Relaxed structures: amorphous La66Ba34 oxide

A learned potential made each cell by melting and quenching, and DFT then relaxed it at 0 K.

A cell of the glass, with its volume free (Ba14La28O56), relaxed in r2SCAN+rVV10:
98
Lattice="12.4325 0 0 0 12.4325 0 0 0 12.4325" pbc="T T T"
Ba 7.683 3.476 0.231
La 10.617 5.292 0.193
La 1.953 5.165 0.779
La 6.707 10.411 0.84
Ba 4.164 1.991 0.949
La 3.396 8.636 0.851
O 8.537 11.948 0.859
O 10.37 2.857 1.137
La 7.136 6.972 1.161
Ba 0.413 10.896 1.181
O 8.361 8.947 1.516
O 11.369 8.737 1.564
O 9.159 5.841 1.894
O 12.19 5.275 1.986
O 2.031 3.049 2.115
O 6.283 5.133 2.224
O 5.215 9.56 2.361
La 9.385 0.986 2.473
O 2.953 6.808 2.451
O 7.575 2.377 2.643
O 2.186 9.902 2.605
O 11.836 0.53 2.665
La 12.078 2.955 2.773
O 4.183 0.633 3.246
La 11.09 7.003 3.222
Ba 9.508 9.989 3.657
La 8.107 4.439 3.833
La 4.61 5.631 3.785
La 4.029 10.815 3.802
La 2.691 2.273 4.228
La 1.771 8.035 4.215
O 10.297 2.807 4.278
O 11.846 9.089 4.421
O 8.657 12.317 4.606
Ba 6.311 1.294 4.669
O 4.482 3.522 4.759
O 9.505 6.208 4.8
Ba 0.373 11.445 4.755
O 6.481 5.96 5.143
O 0.229 6.501 5.121
O 1.047 3.389 5.514
O 3.309 6.637 5.524
O 2.714 9.789 5.503
O 2.111 0.573 5.688
O 5.597 11.019 5.704
O 7.905 3.169 5.948
Ba 11.101 4.645 6.026
O 8.979 9.167 5.989
La 9.594 1.449 6.202
La 8.034 6.989 6.509
O 11.506 0.082 6.663
Ba 11.563 8.258 6.846
La 1.953 5.26 6.908
Ba 4.486 8.429 6.863
La 7.631 10.758 6.877
Ba 5.555 4.021 7.03
La 3.871 12.2 6.965
La 0.674 1.748 7.358
O 5.643 1.211 7.537
O 10.618 2.823 7.824
O 9.873 6.342 8.036
O 6.944 8.873 8.082
O 0.556 6.579 8.161
O 8.839 12.104 8.424
O 2.786 1.259 8.489
O 0.797 3.807 8.462
O 7.032 5.767 8.464
O 3.573 4.548 8.649
O 0.637 10.212 8.754
La 11.243 11.48 8.81
Ba 8.341 3.438 8.853
O 4.269 11.237 9.037
O 3.998 8.089 9.269
La 11.587 5.137 9.371
O 0.234 0.683 9.588
La 5.235 0.95 9.838
La 8.372 7.118 9.843
Ba 1.558 8.116 10.014
La 5.628 9.528 10.038
La 2.387 3.164 10.098
La 2.132 11.734 10.115
Ba 4.791 5.968 10.547
O 7.26 1.852 10.688
O 9.876 4.02 10.773
La 8.381 12.099 10.842
O 8.097 9.523 10.934
O 10.503 7.143 11.037
O 3.278 1.085 11.245
O 10.661 11.351 11.153
O 6.104 11.614 11.232
Ba 11.364 2 11.325
O 0.383 4.308 11.431
O 7.492 5.927 11.615
O 2.131 10.145 11.841
O 3.637 4.017 11.916
O 2.659 6.911 11.951
O 5.566 8.462 12.177
La 10.068 9.232 12.207

A cell of the glass, with its volume free (Ba15La28O57), relaxed in r2SCAN+rVV10:
100
Lattice="12.6074 0 0 0 12.6074 0 0 0 12.6074" pbc="T T T"
Ba 4.534 9.767 0.022
La 7.849 11.431 0.114
O 11.053 2.15 0.266
O 2.977 7.584 0.421
La 1.937 0.175 0.625
Ba 4.944 2.47 0.57
O 2.163 2.609 0.754
La 2.87 5.414 1.009
O 7.718 3.692 1.393
O 2.647 10.646 1.35
O 8.563 0.818 1.542
O 9.771 10.492 1.527
La 10.898 0.016 1.578
La 0.037 3.478 1.593
La 1.257 8.922 1.715
O 6.236 10.76 1.749
O 7.728 7.223 1.846
La 10.003 6.898 2.056
O 4.578 4.585 2.373
O 10.851 4.803 2.414
La 6.684 5.369 2.823
O 12.519 11.172 2.807
La 9.421 2.967 2.879
O 2.62 0.479 2.987
O 1.511 4.892 2.986
O 11.825 8.054 3.036
O 11.667 1.682 3.157
La 6.736 8.956 3.234
Ba 6.799 0.304 3.435
La 3.645 10.999 3.52
Ba 3.208 2.895 3.669
O 2.728 8.83 3.659
La 10.727 9.949 3.892
O 8.352 4.61 4.336
O 5.97 7.058 4.285
La 0.695 0.178 4.412
Ba 12.182 5.861 4.616
O 8.543 9.288 4.583
O 8.735 1.581 4.669
Ba 3.451 6.386 4.682
O 5.749 10.739 4.739
O 5.678 2.035 4.945
O 2.358 11.41 5.382
Ba 0.97 9.238 5.545
O 11.448 11.536 5.46
O 3.35 3.936 5.935
La 7.513 3.104 5.967
O 11.12 8.365 6.092
La 10.496 1.055 6.154
O 1.342 6.723 6.199
Ba 8.902 7.163 6.178
O 0.323 1.662 6.308
La 7.446 10.742 6.386
La 4.253 2.083 6.957
O 11.209 5.372 7.04
O 9.018 12.214 7.18
Ba 1.317 4.332 7.344
Ba 3.748 10.416 7.373
O 9.273 2.563 7.464
O 8.136 9.011 7.733
O 6.176 2.701 7.889
Ba 10.678 10.352 7.858
O 3.386 0.111 8.138
La 12.343 7.298 8.056
O 1.367 9.291 8.127
O 6.123 11.228 8.197
La 1.245 0.941 8.349
O 2.915 2.885 8.834
La 10.478 4.108 8.856
Ba 7.745 0.83 9.046
O 12.242 12.024 9.079
O 12.376 2.761 9.472
O 1.236 6.02 9.518
La 6.849 9.427 9.68
O 10.724 6.188 9.808
O 11.669 8.954 9.834
Ba 5.843 4.198 9.907
O 5.977 7.298 10.147
La 1.054 10.289 10.155
O 3.485 10.273 10.236
La 4.484 12.49 10.31
O 8.564 4.061 10.417
Ba 3.424 7.19 10.391
O 1.592 0.848 10.833
La 11.563 0.865 10.84
La 1.867 3.322 10.896
O 6.261 11.225 11.106
O 9.257 0.345 11.187
O 6.364 1.989 11.185
Ba 8.493 6.621 11.154
La 12.409 6.672 11.324
O 8.552 9.512 11.276
O 3.829 4.532 11.594
La 10.774 9.67 11.975
La 8.529 2.468 12.143
O 0.501 8.859 12.097
O 12.117 11.779 12.318
O 4.051 0.174 12.505
O 0.741 4.912 12.466
O 10.498 7.364 12.6

A cell of the glass, with its volume free (Ba14La28O56), relaxed in r2SCAN+rVV10:
98
Lattice="12.3698 0 0 0 12.3698 0 0 0 12.3698" pbc="T T T"
Ba 6.663 0.773 0.009
Ba 7.453 6.394 0.274
O 5.981 10.689 0.294
O 9.229 11.888 0.385
O 1.077 0.261 0.487
O 0.08 5.32 0.809
O 3.904 1.439 0.869
O 5.059 7.08 1.241
O 7.774 8.727 1.547
O 3.033 9.783 1.508
O 6.319 3.716 1.573
O 9.276 5.055 1.55
O 11.258 2.787 1.743
Ba 2.198 7.221 1.727
La 1.262 3.313 1.798
Ba 11.109 0.366 1.902
O 3.383 4.557 1.856
La 5.438 9.271 2.005
La 2.372 12.023 2.198
La 11.136 5.94 2.849
La 4.858 2.256 2.883
La 5.137 5.644 3.006
La 8.338 3.509 3.056
O 0.531 11.009 3.382
O 1.238 1.645 3.556
O 0.626 4.588 3.629
O 0.604 7.565 3.659
Ba 8.71 9.516 3.844
O 3.894 0.356 3.902
O 3.744 7.24 3.961
O 6.778 1.803 4.249
O 6.138 9.885 4.161
O 10.04 4.391 4.331
O 9.974 7.448 4.278
O 6.944 4.854 4.371
O 10.364 0.949 4.519
Ba 2.389 9.487 4.487
O 3.935 3.484 4.572
La 11.761 2.925 4.769
La 2.4 5.439 5.15
La 5.698 11.975 5.245
La 11.864 11.675 5.258
La 2.614 1.733 5.608
La 11.761 8.082 5.663
O 10.395 10.078 6.023
Ba 8.703 6.023 6.121
Ba 5.084 8.258 6.108
La 5.888 3.681 6.19
O 1.301 3.586 6.411
O 4.065 10.744 6.404
La 8.97 1.33 6.558
O 4.317 5.391 6.61
O 1.105 6.688 6.556
O 0.859 0.393 6.746
O 1.069 9.682 6.706
O 4.621 1.512 6.848
O 7.303 11.973 6.912
O 10.819 3.039 7.009
O 7.271 8.004 7.156
O 10.799 6.897 7.566
La 12.19 5.025 7.761
O 7.362 2.334 7.86
O 7 5.063 7.902
Ba 8.381 10.027 8.046
La 2.668 11.546 8.009
O 10.268 0.27 8.077
La 12.286 1.787 8.512
La 1.92 7.928 8.541
Ba 11.721 10.544 8.459
Ba 3.566 3.812 8.679
La 5.964 0.62 8.768
O 4.174 8.223 8.81
O 2.206 1.623 8.88
O 1.862 5.579 8.964
La 6.157 6.928 9.028
O 1.817 10.155 9.667
La 7.542 3.745 9.78
O 4.091 11.988 9.905
O 11.872 4.161 10.027
Ba 10.163 7.325 9.998
O 7.552 11.802 10.149
O 12.198 0.217 10.208
O 7.533 8.196 10.438
O 5.624 2.335 10.498
O 10.227 9.989 10.487
La 9.766 0.238 10.553
O 0.53 7.674 10.577
O 5.762 5.245 10.685
O 8.99 5.283 10.861
Ba 4.205 9.76 10.996
La 2.491 1.071 11.126
La 1.098 5.409 11.089
O 8.933 2.297 11.234
O 2.475 3.455 11.448
Ba 0.293 10.174 11.677
La 8.124 9.951 11.935
La 10.379 3.909 12.14
La 4.649 3.891 12.176

A cell of the glass, with its volume free (Ba15La28O57), relaxed in r2SCAN+rVV10:
100
Lattice="12.526 0 0 0 12.526 0 0 0 12.526" pbc="T T T"
O 7.535 7.97 0.015
La 12.324 10.114 0.049
Ba 8.255 0.011 0.133
O 6.042 4.469 0.089
O 9.982 4.719 0.423
O 2.513 3.849 0.572
La 12.382 4.409 0.847
O 2.111 9.121 0.816
O 3.399 12.234 0.83
La 2.117 1.647 1.376
Ba 9.959 7.137 1.373
La 8.007 3.671 1.497
Ba 11.17 1.031 1.715
La 4.434 4.857 1.809
O 11.874 8.869 1.952
La 6.827 8.898 2.068
La 1.112 7.405 2.151
Ba 5.495 0.249 2.293
La 2.671 10.606 2.364
O 0.862 12.133 2.351
O 8.632 1.715 2.498
O 0.347 2.763 2.567
O 5.665 6.824 2.627
O 12.011 5.824 2.784
O 7.725 11.013 2.873
O 4.838 9.842 2.961
O 6.038 3.924 3.126
O 3.47 2.001 3.159
O 2.895 6.019 3.229
O 8.936 4.967 3.302
O 8.429 7.922 3.466
O 1.983 8.834 3.907
Ba 11.549 10.576 3.87
O 10.899 0.641 4.264
La 4.159 7.847 4.258
La 8.424 0.306 4.411
Ba 10.497 3.25 4.371
Ba 1.486 4.239 4.431
La 7.086 5.864 4.36
Ba 1.428 0.688 4.841
La 10.471 6.635 4.825
La 4.992 2.772 4.937
O 6.103 0.779 5.199
O 11.668 8.498 5.269
La 7.79 9.494 5.283
O 6.17 7.83 5.513
O 12.481 5.701 5.867
O 9.459 11.125 5.929
O 9.116 1.708 6.138
O 6.159 4.503 6.107
La 1.161 7.706 6.088
O 0.107 11.388 6.162
O 3.27 3.502 6.281
O 9.168 7.993 6.395
O 0.237 2.425 6.493
O 9.7 5.027 6.491
O 3.422 7.432 6.532
La 11.114 0.633 6.737
O 3.009 0.432 6.884
O 6.619 10.605 7.029
La 10.896 9.649 7.259
La 5.155 12.363 7.3
Ba 7.847 3.213 7.526
La 11.829 4.323 7.721
Ba 4.272 5.328 7.676
O 0.325 8.449 8.03
Ba 5.317 8.72 8
La 2.277 2.316 8.155
La 8.87 6.583 8.231
Ba 1.53 10.946 8.35
Ba 8.316 12.101 8.492
O 10.966 11.758 8.666
O 6.298 1.302 8.767
O 10.686 2.405 8.95
O 1.4 4.488 8.873
O 10.083 8.389 9.071
O 4.07 10.748 9.074
O 10.722 5.602 9.396
O 7.207 7.733 9.502
O 1.447 0.671 9.745
O 3.83 3.017 9.942
O 7.643 4.7 9.86
La 12.103 7.523 10.134
La 11.765 0.769 10.386
O 4.178 6.471 10.497
O 0.924 9.505 10.664
O 7.841 11.153 10.68
La 6.179 2.69 10.845
La 9.882 3.803 10.813
La 8.721 9.14 10.818
Ba 3.916 0.121 10.869
La 2.533 4.794 10.905
Ba 3.214 8.852 11.138
La 6.446 6.306 11.175
O 8.373 2.403 11.825
O 10.792 8.533 11.802
O 11.875 2.586 11.982
O 0.798 6.186 12.022
O 10.977 11.997 12.213
O 5.85 1.093 12.412

A cell of the glass, with its volume free (Ba14La28O56), relaxed in r2SCAN+rVV10:
98
Lattice="12.4563 0 0 0 12.4563 0 0 0 12.4563" pbc="T T T"
O 10.268 4.954 0.155
Ba 3.515 11.426 0.171
Ba 1.724 2.751 0.621
La 9.694 2.468 0.938
O 8.246 9.613 0.904
La 7.48 11.825 1.195
O 10.874 7.78 1.402
O 1.825 5.323 1.474
O 7.501 5.579 1.514
O 7.48 1.703 1.635
O 4.797 3.193 1.604
La 6.626 7.837 1.568
O 4.34 7.134 1.816
O 2.484 0.276 1.897
La 0.633 7.183 2.18
La 9.715 5.907 2.349
O 5.176 10.443 2.327
O 11.026 11.587 2.421
La 9.758 9.556 2.625
La 3.615 4.965 2.838
O 1.473 9.195 2.84
La 3.939 1.5 3.157
O 9.673 3.614 3.202
O 2.315 3.082 3.284
O 8.425 7.706 3.29
Ba 7.002 3.437 3.384
Ba 0.932 11.56 3.404
La 3.653 8.739 3.496
O 8.216 11.084 3.737
O 11.65 6.362 3.867
Ba 9.828 0.646 4.303
O 2.729 6.631 4.319
La 6.011 11.129 4.367
O 6.072 1.028 4.467
O 4.842 3.814 4.747
O 2.975 0.837 5.147
O 5.517 8.793 5.101
La 10.987 4.603 5.258
O 2.564 9.675 5.522
O 11.605 2.347 5.573
Ba 1.705 2.992 5.721
Ba 7.806 7.582 5.887
La 1.078 7.675 5.868
La 4.351 5.659 6.137
La 5.045 1.656 6.521
O 9.337 5.549 6.545
O 5.168 11.535 6.609
O 12.442 5.702 6.722
O 10.051 12.155 6.741
La 2.491 11.69 6.784
Ba 7.819 10.925 7.133
O 2.887 7.201 7.173
La 4.412 9.082 7.238
O 3.473 4.034 7.356
O 6.147 6.23 7.405
O 9.438 8.935 7.615
La 11.332 1.46 7.696
O 12.407 8.593 7.789
O 0.495 12.126 7.866
O 3.366 1.02 8.135
La 10.62 6.897 8.116
Ba 7.734 4.159 8.223
O 6.487 1.825 8.349
La 11.094 10.532 8.348
O 6.206 9.123 8.699
O 3.214 10.522 8.703
Ba 1.693 5.473 8.809
O 9.881 2.863 8.978
O 0.475 2.69 9.107
O 7.946 11.498 9.43
Ba 5.273 11.939 9.46
Ba 4.168 3.198 9.617
La 5.661 7.03 9.651
O 10.883 0.085 9.844
La 1.66 0.752 9.829
O 11.9 5.878 9.902
Ba 1.517 9.144 9.955
La 8.7 0.997 10.131
O 9.133 6.694 10.062
O 3.472 7.359 10.111
O 6.138 4.732 10.361
La 11.399 3.681 10.542
Ba 8.279 9.264 10.57
O 11.04 9.574 10.657
O 2.534 4.415 11.157
O 3.495 1.265 11.259
O 1.187 11.477 11.31
O 8.243 2.939 11.627
La 11.223 7.361 11.582
La 7.99 5.371 11.664
O 6.642 7.455 11.764
O 6.048 0.064 12.048
La 11.422 11.774 11.99
La 3.014 6.354 12.147
O 11.726 1.97 12.249
O 1.013 7.579 12.198
La 5.968 2.339 12.336
O 9.253 0.209 12.352

A cell of the glass, with its volume free (Ba15La28O57), relaxed in r2SCAN+rVV10:
100
Lattice="12.6649 0 0 0 12.6649 0 0 0 12.6649" pbc="T T T"
O 7.713 5.366 0.199
O 8.856 2.332 0.292
O 7.172 8.91 0.327
O 10.255 9.411 0.333
O 1.047 7.11 0.775
Ba 2.113 11.822 0.786
La 8.636 10.988 0.878
O 10.501 6.382 1.025
La 7.004 3.339 1.142
O 12.265 3.47 1.115
O 0.144 10.334 1.187
Ba 5.141 0.333 1.344
O 2.806 1.547 1.329
O 4.122 7.68 1.289
La 10.776 1.551 1.517
La 11.82 8.238 1.723
La 5.364 9.598 1.932
La 8.174 6.82 2.065
O 6.948 11.411 2.419
La 2.474 6.703 2.552
O 3.697 11.031 2.631
O 9.654 12.429 2.702
La 11.497 4.929 2.76
O 6.409 2 3.007
La 1.65 2.523 2.99
O 12.505 0.917 3.159
O 10.057 3.115 3.221
O 6.791 5.208 3.16
O 2.871 4.559 3.36
O 6.847 8.305 3.38
La 11.746 11.294 3.458
O 0.322 6.755 3.63
O 10.652 9.213 3.589
O 9.593 6.058 3.764
La 7.629 0.393 4.051
Ba 4.872 3.425 4.715
O 12.653 3.792 4.68
La 5.648 6.982 4.814
O 3.222 7.236 4.849
Ba 3.219 12.078 4.827
La 8.43 4.399 4.909
Ba 8.528 9.798 4.865
La 11.198 1.913 5.001
O 2.814 1.955 5.003
O 0.699 10.705 5.136
O 5.861 12.177 5.324
Ba 11.11 7.302 5.426
O 10.76 12.197 5.432
La 1.697 5.253 5.486
O 8.716 2.052 5.558
La 1.878 8.899 6.044
O 6.699 5.487 6.159
O 6.705 8.41 6.349
O 9.605 5.451 6.714
O 3.57 10.229 6.746
O 3.26 4.386 6.897
O 0.716 6.807 6.945
La 5.87 10.611 6.988
O 8.229 11.361 7.045
La 12.268 11.569 7.063
O 9.726 8.588 7.218
O 11.339 1.712 7.363
La 9.094 0.815 7.473
La 2.605 2.235 7.601
La 8.012 6.945 7.622
O 1.287 0.252 7.803
O 0.694 9.709 7.924
Ba 11.369 4.229 8.226
La 9.169 10.163 8.831
La 12.229 7.794 8.901
Ba 3.23 6.182 9.025
O 7.669 1.395 9.179
O 1.135 3.071 9.215
O 5.462 11.207 9.194
Ba 2.736 11.259 9.157
O 3.834 1.281 9.327
O 10.502 12.227 9.289
O 7.745 8.467 9.539
La 12.469 1.2 9.617
O 11.069 6.005 10.078
O 10.897 9.262 10.126
La 5.836 0.629 10.221
O 1.31 7.35 10.193
O 10.736 2.565 10.331
O 4.541 7.917 10.575
La 9.128 0.966 11.002
La 6.034 9.677 10.964
O 0.921 12.128 10.974
O 3.194 5.019 11.31
Ba 3.049 2.579 11.541
Ba 9.31 7.665 11.5
O 7.579 11.781 11.493
Ba 0.654 5.34 11.682
La 11.751 10.797 11.664
Ba 10.045 4.445 11.963
Ba 2.528 8.65 11.997
O 5.629 2.182 12.195
Ba 5.239 6.176 12.23
O 4.406 10.739 12.345
O 10.473 12.466 12.521
